Relaxed structures from a DFT study of SiMe2Cl2 adsorbed on bare Ru(0001)

They can include metastable forms and reference structures, such as a clean host or a free molecule. Learned potentials proposed many of the starting structures, and made any amorphous part.

A slab (C2Cl2H6Ru64Si), relaxed in r2SCAN+rVV10 with the first 32 atoms held:
75
Lattice="10.788 0 0 -5.394 9.3427 0 0 0 27" pbc="T T F"
Ru 0 1.557 5
Ru 2.697 1.557 5
Ru 5.394 1.557 5
Ru 8.091 1.557 5
Ru -1.349 3.893 5
Ru 1.349 3.893 5
Ru 4.045 3.893 5
Ru 6.743 3.893 5
Ru -2.697 6.229 5
Ru 0 6.229 5
Ru 2.697 6.229 5
Ru 5.394 6.229 5
Ru -4.045 8.564 5
Ru -1.349 8.564 5
Ru 1.349 8.564 5
Ru 4.045 8.564 5
Ru 1.349 0.779 7.126
Ru 4.045 0.779 7.126
Ru 6.743 0.779 7.126
Ru 9.44 0.779 7.126
Ru 0 3.114 7.126
Ru 2.697 3.114 7.126
Ru 5.394 3.114 7.126
Ru 8.091 3.114 7.126
Ru -1.349 5.45 7.126
Ru 1.349 5.45 7.126
Ru 4.045 5.45 7.126
Ru 6.743 5.45 7.126
Ru -2.697 7.786 7.126
Ru 0 7.786 7.126
Ru 2.697 7.786 7.126
Ru 5.394 7.786 7.126
Ru 0.01 1.552 9.244
Ru 2.706 1.551 9.248
Ru 5.403 1.552 9.244
Ru 8.101 1.552 9.248
Ru -1.338 3.888 9.245
Ru 1.356 3.888 9.245
Ru -2.689 6.225 9.242
Ru 0.009 6.222 9.245
Ru 2.707 6.225 9.242
Ru 5.403 6.224 9.248
Ru -1.342 8.557 9.249
Ru 4.055 3.889 9.25
Ru 6.752 3.89 9.25
Ru -4.037 8.56 9.254
Ru 1.36 8.557 9.25
Ru 4.056 8.56 9.254
Ru 1.366 0.797 11.297
Ru 4.052 0.773 11.295
Ru 6.746 0.773 11.294
Ru 9.433 0.796 11.295
Ru 0.005 3.113 11.298
Ru 2.698 3.115 11.296
Ru 5.399 3.113 11.297
Ru 8.099 3.116 11.296
Ru -1.347 5.449 11.297
Ru 1.356 5.449 11.297
Ru 4.038 5.42 11.29
Ru 6.758 5.421 11.289
Ru -2.665 7.787 11.291
Ru 0.004 7.78 11.298
Ru 2.676 7.786 11.29
Ru 5.399 7.788 11.345
H 1.562 1.198 13.9
H 9.207 1.173 13.896
Cl 5.41 7.417 13.88
H 8.351 0.029 14.945
C 1.559 0.717 14.887
C 9.215 0.692 14.883
H 2.434 0.069 14.954
Si 5.394 9.119 15.152
H 1.647 1.506 15.639
H 9.112 1.478 15.636
Cl 5.399 8.277 17.023

A slab (C2Cl2H6Ru64Si), relaxed in r2SCAN+rVV10 with the first 32 atoms held:
75
Lattice="10.788 0 0 -5.394 9.3427 0 0 0 27" pbc="T T F"
Ru 0 1.557 5
Ru 2.697 1.557 5
Ru 5.394 1.557 5
Ru 8.091 1.557 5
Ru -1.349 3.893 5
Ru 1.349 3.893 5
Ru 4.045 3.893 5
Ru 6.743 3.893 5
Ru -2.697 6.229 5
Ru 0 6.229 5
Ru 2.697 6.229 5
Ru 5.394 6.229 5
Ru -4.045 8.564 5
Ru -1.349 8.564 5
Ru 1.349 8.564 5
Ru 4.045 8.564 5
Ru 1.349 0.779 7.126
Ru 4.045 0.779 7.126
Ru 6.743 0.779 7.126
Ru 9.44 0.779 7.126
Ru 0 3.114 7.126
Ru 2.697 3.114 7.126
Ru 5.394 3.114 7.126
Ru 8.091 3.114 7.126
Ru -1.349 5.45 7.126
Ru 1.349 5.45 7.126
Ru 4.045 5.45 7.126
Ru 6.743 5.45 7.126
Ru -2.697 7.786 7.126
Ru 0 7.786 7.126
Ru 2.697 7.786 7.126
Ru 5.394 7.786 7.126
Ru 5.4 1.55 9.249
Ru -1.339 3.888 9.248
Ru 1.358 3.888 9.244
Ru 4.054 3.887 9.248
Ru 6.752 3.888 9.244
Ru 0.011 6.224 9.245
Ru 2.704 6.224 9.245
Ru -4.037 8.56 9.249
Ru -1.341 8.561 9.242
Ru 1.358 8.558 9.245
Ru 4.056 8.56 9.242
Ru 0.01 1.553 9.254
Ru 2.705 1.553 9.254
Ru 8.102 1.55 9.25
Ru -2.688 6.226 9.25
Ru 5.403 6.225 9.25
Ru 1.354 0.782 11.347
Ru 4.077 0.779 11.291
Ru 6.746 0.773 11.298
Ru 9.418 0.779 11.29
Ru -0.007 3.132 11.295
Ru 2.715 3.133 11.296
Ru 5.401 3.109 11.294
Ru 8.095 3.109 11.294
Ru 1.353 5.449 11.297
Ru 6.748 5.449 11.296
Ru -1.341 5.452 11.296
Ru 4.047 5.452 11.295
Ru -2.682 7.757 11.289
Ru 0.001 7.784 11.297
Ru 2.705 7.785 11.297
Ru 5.386 7.755 11.29
Cl 1.353 0.417 13.879
H 2.961 3.52 13.889
H -0.175 3.559 13.889
H -1.058 2.436 14.941
H 3.814 2.37 14.937
C 2.951 3.035 14.874
C -0.177 3.076 14.875
Si 1.375 2.125 15.143
H 3.056 3.82 15.628
H -0.258 3.866 15.627
Cl 1.365 1.292 17.017

A slab (C2Cl2H6Ru64Si), relaxed in r2SCAN+rVV10 with the first 32 atoms held:
75
Lattice="10.788 0 0 -5.394 9.3427 0 0 0 27" pbc="T T F"
Ru 0 1.557 5
Ru 2.697 1.557 5
Ru 5.394 1.557 5
Ru 8.091 1.557 5
Ru -1.349 3.893 5
Ru 1.349 3.893 5
Ru 4.045 3.893 5
Ru 6.743 3.893 5
Ru -2.697 6.229 5
Ru 0 6.229 5
Ru 2.697 6.229 5
Ru 5.394 6.229 5
Ru -4.045 8.564 5
Ru -1.349 8.564 5
Ru 1.349 8.564 5
Ru 4.045 8.564 5
Ru 1.349 0.779 7.126
Ru 4.045 0.779 7.126
Ru 6.743 0.779 7.126
Ru 9.44 0.779 7.126
Ru 0 3.114 7.126
Ru 2.697 3.114 7.126
Ru 5.394 3.114 7.126
Ru 8.091 3.114 7.126
Ru -1.349 5.45 7.126
Ru 1.349 5.45 7.126
Ru 4.045 5.45 7.126
Ru 6.743 5.45 7.126
Ru -2.697 7.786 7.126
Ru 0 7.786 7.126
Ru 2.697 7.786 7.126
Ru 5.394 7.786 7.126
Ru 8.097 1.559 9.245
Ru -1.331 3.884 9.246
Ru 1.353 3.884 9.244
Ru 4.05 3.885 9.249
Ru -2.691 6.227 9.227
Ru 0.008 6.223 9.246
Ru 5.398 6.21 9.224
Ru -1.344 8.565 9.247
Ru 1.356 8.559 9.245
Ru 4.053 8.563 9.241
Ru 5.4 1.55 9.261
Ru 0.01 1.552 9.264
Ru 2.708 1.561 9.252
Ru 6.749 3.888 9.258
Ru 2.708 6.228 9.251
Ru -4.033 8.563 9.252
Ru 1.383 0.792 11.348
Ru 4.074 0.79 11.287
Ru 6.719 0.784 11.284
Ru 9.41 0.789 11.329
Ru 0.028 3.146 11.284
Ru 2.712 3.148 11.296
Ru 5.391 3.098 11.293
Ru 8.075 3.101 11.276
Ru -1.334 5.439 11.315
Ru 1.363 5.446 11.291
Ru 4.034 5.447 11.288
Ru 6.743 5.462 11.313
Ru -2.682 7.765 11.313
Ru 0.038 7.809 11.283
Ru 2.684 7.751 11.289
Ru 5.376 7.793 11.302
Cl -2.637 6.191 13.249
H 1.955 1.246 13.293
Si 5.415 8.765 13.452
Cl 9.145 0.901 13.792
C 1.465 0.523 13.996
H -3.119 9.225 14.353
H 1.114 1.17 14.806
H 4.086 7.151 14.767
H 5.816 6.836 14.93
C 5.061 7.624 14.894
H 5.074 8.175 15.839

A slab (C2Cl2H6Ru64Si), relaxed in r2SCAN+rVV10 with the first 32 atoms held:
75
Lattice="10.788 0 0 -5.394 9.3427 0 0 0 27" pbc="T T F"
Ru 0 1.557 5
Ru 2.697 1.557 5
Ru 5.394 1.557 5
Ru 8.091 1.557 5
Ru -1.349 3.893 5
Ru 1.349 3.893 5
Ru 4.045 3.893 5
Ru 6.743 3.893 5
Ru -2.697 6.229 5
Ru 0 6.229 5
Ru 2.697 6.229 5
Ru 5.394 6.229 5
Ru -4.045 8.564 5
Ru -1.349 8.564 5
Ru 1.349 8.564 5
Ru 4.045 8.564 5
Ru 1.349 0.779 7.126
Ru 4.045 0.779 7.126
Ru 6.743 0.779 7.126
Ru 9.44 0.779 7.126
Ru 0 3.114 7.126
Ru 2.697 3.114 7.126
Ru 5.394 3.114 7.126
Ru 8.091 3.114 7.126
Ru -1.349 5.45 7.126
Ru 1.349 5.45 7.126
Ru 4.045 5.45 7.126
Ru 6.743 5.45 7.126
Ru -2.697 7.786 7.126
Ru 0 7.786 7.126
Ru 2.697 7.786 7.126
Ru 5.394 7.786 7.126
Ru 0.009 1.551 9.245
Ru 5.407 1.55 9.246
Ru 1.355 3.891 9.247
Ru 4.052 3.892 9.249
Ru 0.012 6.23 9.246
Ru 2.709 6.221 9.239
Ru 5.404 6.215 9.218
Ru 4.048 8.564 9.216
Ru 2.699 1.55 9.252
Ru 8.095 1.558 9.255
Ru -1.337 3.888 9.259
Ru 6.762 3.891 9.254
Ru -2.696 6.225 9.252
Ru -4.038 8.559 9.259
Ru -1.34 8.554 9.266
Ru 1.35 8.558 9.253
Ru 1.32 0.797 11.335
Ru 4.08 0.797 11.3
Ru 6.774 0.751 11.29
Ru 9.416 0.782 11.282
Ru -0.018 3.133 11.285
Ru 2.722 3.131 11.301
Ru 5.403 3.119 11.305
Ru 8.114 3.12 11.293
Ru -1.334 5.427 11.284
Ru 6.743 5.433 11.287
Ru 1.346 5.465 11.293
Ru 4.053 5.488 11.286
Ru 0.05 7.774 11.291
Ru 2.701 7.781 11.29
Ru 5.388 7.763 11.313
Ru -2.68 7.762 11.354
Cl 4.087 2.355 13.236
H -1.896 7.625 13.245
Si -4.541 8.048 13.47
Cl 0.991 0.914 13.803
C -2.762 7.589 13.961
H -2.762 6.567 14.347
H -2.451 8.288 14.743
H 5.106 6.456 14.947
C 5.198 7.545 14.936
H 4.195 7.966 14.851
H 5.649 7.872 15.877

A slab (C2Cl2H6Ru64Si), relaxed in rev-vdW-DF2 with the first 32 atoms held:
75
Lattice="10.8452 0 0 -5.4226 9.3922 0 0 0 27.1431" pbc="T T F"
Ru 0 1.565 5.026
Ru 2.711 1.565 5.026
Ru 5.423 1.565 5.026
Ru 8.134 1.565 5.026
Ru -1.356 3.914 5.026
Ru 1.356 3.914 5.026
Ru 4.066 3.914 5.026
Ru 6.779 3.914 5.026
Ru -2.711 6.262 5.026
Ru 0 6.262 5.026
Ru 2.711 6.262 5.026
Ru 5.423 6.262 5.026
Ru -4.066 8.609 5.026
Ru -1.356 8.609 5.026
Ru 1.356 8.609 5.026
Ru 4.066 8.609 5.026
Ru 1.356 0.783 7.164
Ru 4.066 0.783 7.164
Ru 6.779 0.783 7.164
Ru 9.49 0.783 7.164
Ru 0 3.131 7.164
Ru 2.711 3.131 7.164
Ru 5.423 3.131 7.164
Ru 8.134 3.131 7.164
Ru -1.356 5.479 7.164
Ru 1.356 5.479 7.164
Ru 4.066 5.479 7.164
Ru 6.779 5.479 7.164
Ru -2.711 7.827 7.164
Ru 0 7.827 7.164
Ru 2.711 7.827 7.164
Ru 5.423 7.827 7.164
Ru 0.007 1.56 9.314
Ru 2.718 1.563 9.297
Ru 5.429 1.559 9.3
Ru 8.14 1.564 9.297
Ru -1.345 3.906 9.292
Ru 1.36 3.906 9.292
Ru 4.072 3.909 9.294
Ru 6.788 3.909 9.294
Ru -2.704 6.262 9.295
Ru 0.007 6.259 9.291
Ru 2.717 6.262 9.295
Ru 5.43 6.261 9.295
Ru -4.061 8.606 9.299
Ru -1.351 8.605 9.289
Ru 1.365 8.605 9.287
Ru 4.075 8.606 9.298
Ru 4.097 0.78 11.349
Ru 6.754 0.779 11.348
Ru 8.125 3.151 11.349
Ru 1.374 0.777 11.4
Ru 9.477 0.777 11.399
Ru 5.427 3.127 11.356
Ru 0.005 3.167 11.351
Ru 2.729 3.153 11.35
Ru -1.35 5.476 11.358
Ru 1.356 5.474 11.358
Ru 4.068 5.482 11.355
Ru 6.785 5.482 11.355
Ru -2.699 7.804 11.352
Ru 0.003 7.831 11.358
Ru 2.706 7.802 11.353
Ru 5.424 7.79 11.351
Cl 1.677 0.925 14.002
Cl 9.177 0.931 14.002
H 5.418 7.33 14
Si 0.003 0.187 15.039
C 5.423 7.733 15.029
H 4.526 7.355 15.544
H 6.322 7.351 15.538
H 0.012 2.089 16.614
C 0.006 0.995 16.711
H 0.896 0.685 17.279
H 9.955 0.696 17.276

A slab (C2Cl2H6Ru64Si), relaxed in vdW-DF2 with the first 32 atoms held:
75
Lattice="11.1785 0 0 -5.5893 9.6809 0 0 0 27.9774" pbc="T T F"
Ru 0 1.613 5.181
Ru 2.795 1.613 5.181
Ru 5.589 1.613 5.181
Ru 8.384 1.613 5.181
Ru -1.398 4.034 5.181
Ru 1.398 4.034 5.181
Ru 4.191 4.034 5.181
Ru 6.987 4.034 5.181
Ru -2.795 6.455 5.181
Ru 0 6.455 5.181
Ru 2.795 6.455 5.181
Ru 5.589 6.455 5.181
Ru -4.191 8.874 5.181
Ru -1.398 8.874 5.181
Ru 1.398 8.874 5.181
Ru 4.191 8.874 5.181
Ru 1.398 0.807 7.384
Ru 4.191 0.807 7.384
Ru 6.987 0.807 7.384
Ru 9.782 0.807 7.384
Ru 0 3.227 7.384
Ru 2.795 3.227 7.384
Ru 5.589 3.227 7.384
Ru 8.384 3.227 7.384
Ru -1.398 5.647 7.384
Ru 1.398 5.647 7.384
Ru 4.191 5.647 7.384
Ru 6.987 5.647 7.384
Ru -2.795 8.068 7.384
Ru 0 8.068 7.384
Ru 2.795 8.068 7.384
Ru 5.589 8.068 7.384
Ru 0.006 1.608 9.592
Ru 2.8 1.61 9.583
Ru 5.595 1.609 9.582
Ru 8.391 1.61 9.584
Ru -1.389 4.028 9.579
Ru 1.402 4.028 9.579
Ru 4.197 4.029 9.579
Ru 6.994 4.029 9.579
Ru -2.788 6.453 9.58
Ru 0.006 6.451 9.578
Ru 2.8 6.453 9.58
Ru 5.596 6.452 9.579
Ru -4.186 8.872 9.583
Ru -1.392 8.87 9.577
Ru 1.405 8.87 9.577
Ru 4.198 8.873 9.583
Ru 1.407 0.803 11.725
Ru 4.207 0.804 11.701
Ru 6.976 0.804 11.7
Ru 9.775 0.803 11.723
Ru 0.003 3.244 11.701
Ru 2.803 3.237 11.701
Ru 5.592 3.225 11.704
Ru 8.382 3.236 11.701
Ru -1.394 5.645 11.705
Ru 1.399 5.644 11.705
Ru 4.193 5.648 11.703
Ru 6.99 5.648 11.704
Ru 5.591 8.048 11.699
Ru -2.788 8.056 11.702
Ru 0.002 8.069 11.705
Ru 2.793 8.056 11.703
H 5.579 7.673 14.658
Cl 1.704 0.921 14.971
Cl 9.493 0.942 14.993
C 5.587 7.945 15.717
Si 0.01 0.118 15.937
H 4.698 7.514 16.185
H 6.476 7.503 16.175
C 0.027 0.704 17.715
H 0.03 1.794 17.765
H 0.918 0.331 18.225
H 10.322 0.334 18.241

A slab (C2Cl2H6Ru64Si), relaxed in rev-vdW-DF2 with the first 32 atoms held:
75
Lattice="10.8452 0 0 -5.4226 9.3922 0 0 0 27.1431" pbc="T T F"
Ru 0 1.565 5.026
Ru 2.711 1.565 5.026
Ru 5.423 1.565 5.026
Ru 8.134 1.565 5.026
Ru -1.356 3.914 5.026
Ru 1.356 3.914 5.026
Ru 4.066 3.914 5.026
Ru 6.779 3.914 5.026
Ru -2.711 6.262 5.026
Ru 0 6.262 5.026
Ru 2.711 6.262 5.026
Ru 5.423 6.262 5.026
Ru -4.066 8.609 5.026
Ru -1.356 8.609 5.026
Ru 1.356 8.609 5.026
Ru 4.066 8.609 5.026
Ru 1.356 0.783 7.164
Ru 4.066 0.783 7.164
Ru 6.779 0.783 7.164
Ru 9.49 0.783 7.164
Ru 0 3.131 7.164
Ru 2.711 3.131 7.164
Ru 5.423 3.131 7.164
Ru 8.134 3.131 7.164
Ru -1.356 5.479 7.164
Ru 1.356 5.479 7.164
Ru 4.066 5.479 7.164
Ru 6.779 5.479 7.164
Ru -2.711 7.827 7.164
Ru 0 7.827 7.164
Ru 2.711 7.827 7.164
Ru 5.423 7.827 7.164
Ru 0.008 1.56 9.293
Ru 2.712 1.559 9.3
Ru 5.434 1.558 9.294
Ru 8.137 1.566 9.302
Ru -1.346 3.909 9.305
Ru 1.36 3.913 9.294
Ru 4.072 3.915 9.297
Ru 6.796 3.913 9.302
Ru 5.43 6.249 9.268
Ru -2.712 6.259 9.3
Ru 0.011 6.264 9.293
Ru 2.723 6.255 9.286
Ru -4.06 8.605 9.305
Ru -1.349 8.601 9.314
Ru 1.356 8.605 9.3
Ru 4.067 8.611 9.265
Ru 9.465 0.787 11.344
Ru -0.018 3.152 11.346
Ru -1.341 5.458 11.345
Ru 4.072 5.518 11.348
Ru 6.778 5.463 11.349
Ru 1.326 0.8 11.396
Ru 4.101 0.797 11.362
Ru 6.81 0.756 11.352
Ru 5.433 3.136 11.366
Ru 8.154 3.136 11.354
Ru 2.731 3.151 11.362
Ru 1.353 5.493 11.354
Ru -2.695 7.804 11.41
Ru 0.047 7.816 11.352
Ru 2.715 7.822 11.35
Ru 5.419 7.806 11.373
Cl 4.103 2.366 13.292
H -1.933 7.677 13.328
Si -4.583 8.065 13.555
Cl 0.992 0.905 13.864
C -2.797 7.617 14.057
H -2.781 6.582 14.43
H 4.177 8.007 14.915
H -2.488 8.315 14.853
H 5.092 6.486 15.046
C 5.185 7.583 15.022
H 5.628 7.927 15.969

A slab (C2Cl2H6Ru64Si), relaxed in vdW-DF2 with the first 32 atoms held:
75
Lattice="11.1785 0 0 -5.5893 9.6809 0 0 0 27.9774" pbc="T T F"
Ru 0 1.613 5.181
Ru 2.795 1.613 5.181
Ru 5.589 1.613 5.181
Ru 8.384 1.613 5.181
Ru -1.398 4.034 5.181
Ru 1.398 4.034 5.181
Ru 4.191 4.034 5.181
Ru 6.987 4.034 5.181
Ru -2.795 6.455 5.181
Ru 0 6.455 5.181
Ru 2.795 6.455 5.181
Ru 5.589 6.455 5.181
Ru -4.191 8.874 5.181
Ru -1.398 8.874 5.181
Ru 1.398 8.874 5.181
Ru 4.191 8.874 5.181
Ru 1.398 0.807 7.384
Ru 4.191 0.807 7.384
Ru 6.987 0.807 7.384
Ru 9.782 0.807 7.384
Ru 0 3.227 7.384
Ru 2.795 3.227 7.384
Ru 5.589 3.227 7.384
Ru 8.384 3.227 7.384
Ru -1.398 5.647 7.384
Ru 1.398 5.647 7.384
Ru 4.191 5.647 7.384
Ru 6.987 5.647 7.384
Ru -2.795 8.068 7.384
Ru 0 8.068 7.384
Ru 2.795 8.068 7.384
Ru 5.589 8.068 7.384
Ru 0.012 1.609 9.581
Ru 2.792 1.61 9.594
Ru 5.6 1.606 9.58
Ru 8.385 1.617 9.585
Ru -1.386 4.025 9.586
Ru 1.399 4.033 9.585
Ru 4.196 4.035 9.587
Ru 7.004 4.034 9.589
Ru 2.806 6.449 9.572
Ru 5.593 6.444 9.553
Ru -2.794 6.457 9.58
Ru 0.012 6.455 9.584
Ru -4.188 8.871 9.577
Ru -1.391 8.869 9.595
Ru 1.399 8.871 9.583
Ru 4.201 8.872 9.56
Ru 1.374 0.797 11.748
Ru 4.219 0.802 11.709
Ru 7.023 0.78 11.695
Ru 9.747 0.822 11.683
Ru -0.022 3.247 11.697
Ru 5.604 3.232 11.711
Ru 8.406 3.229 11.701
Ru 2.808 3.258 11.714
Ru -1.393 5.65 11.7
Ru 1.4 5.66 11.701
Ru 4.19 5.688 11.694
Ru 7 5.65 11.688
Ru -2.768 8.034 11.693
Ru 0.011 8.054 11.706
Ru 2.788 8.067 11.694
Ru 5.586 8.047 11.773
Cl 4.244 2.46 13.75
Si 5.769 8.326 14.188
Cl 1.154 0.721 14.355
H -3.17 7.32 14.784
H 3.549 9.321 14.859
H 6.673 6.252 15.228
C -4.176 7.296 15.208
H 3.673 7.619 15.321
C 4.222 8.565 15.268
H -4.132 7.665 16.237
H 4.507 8.857 16.283
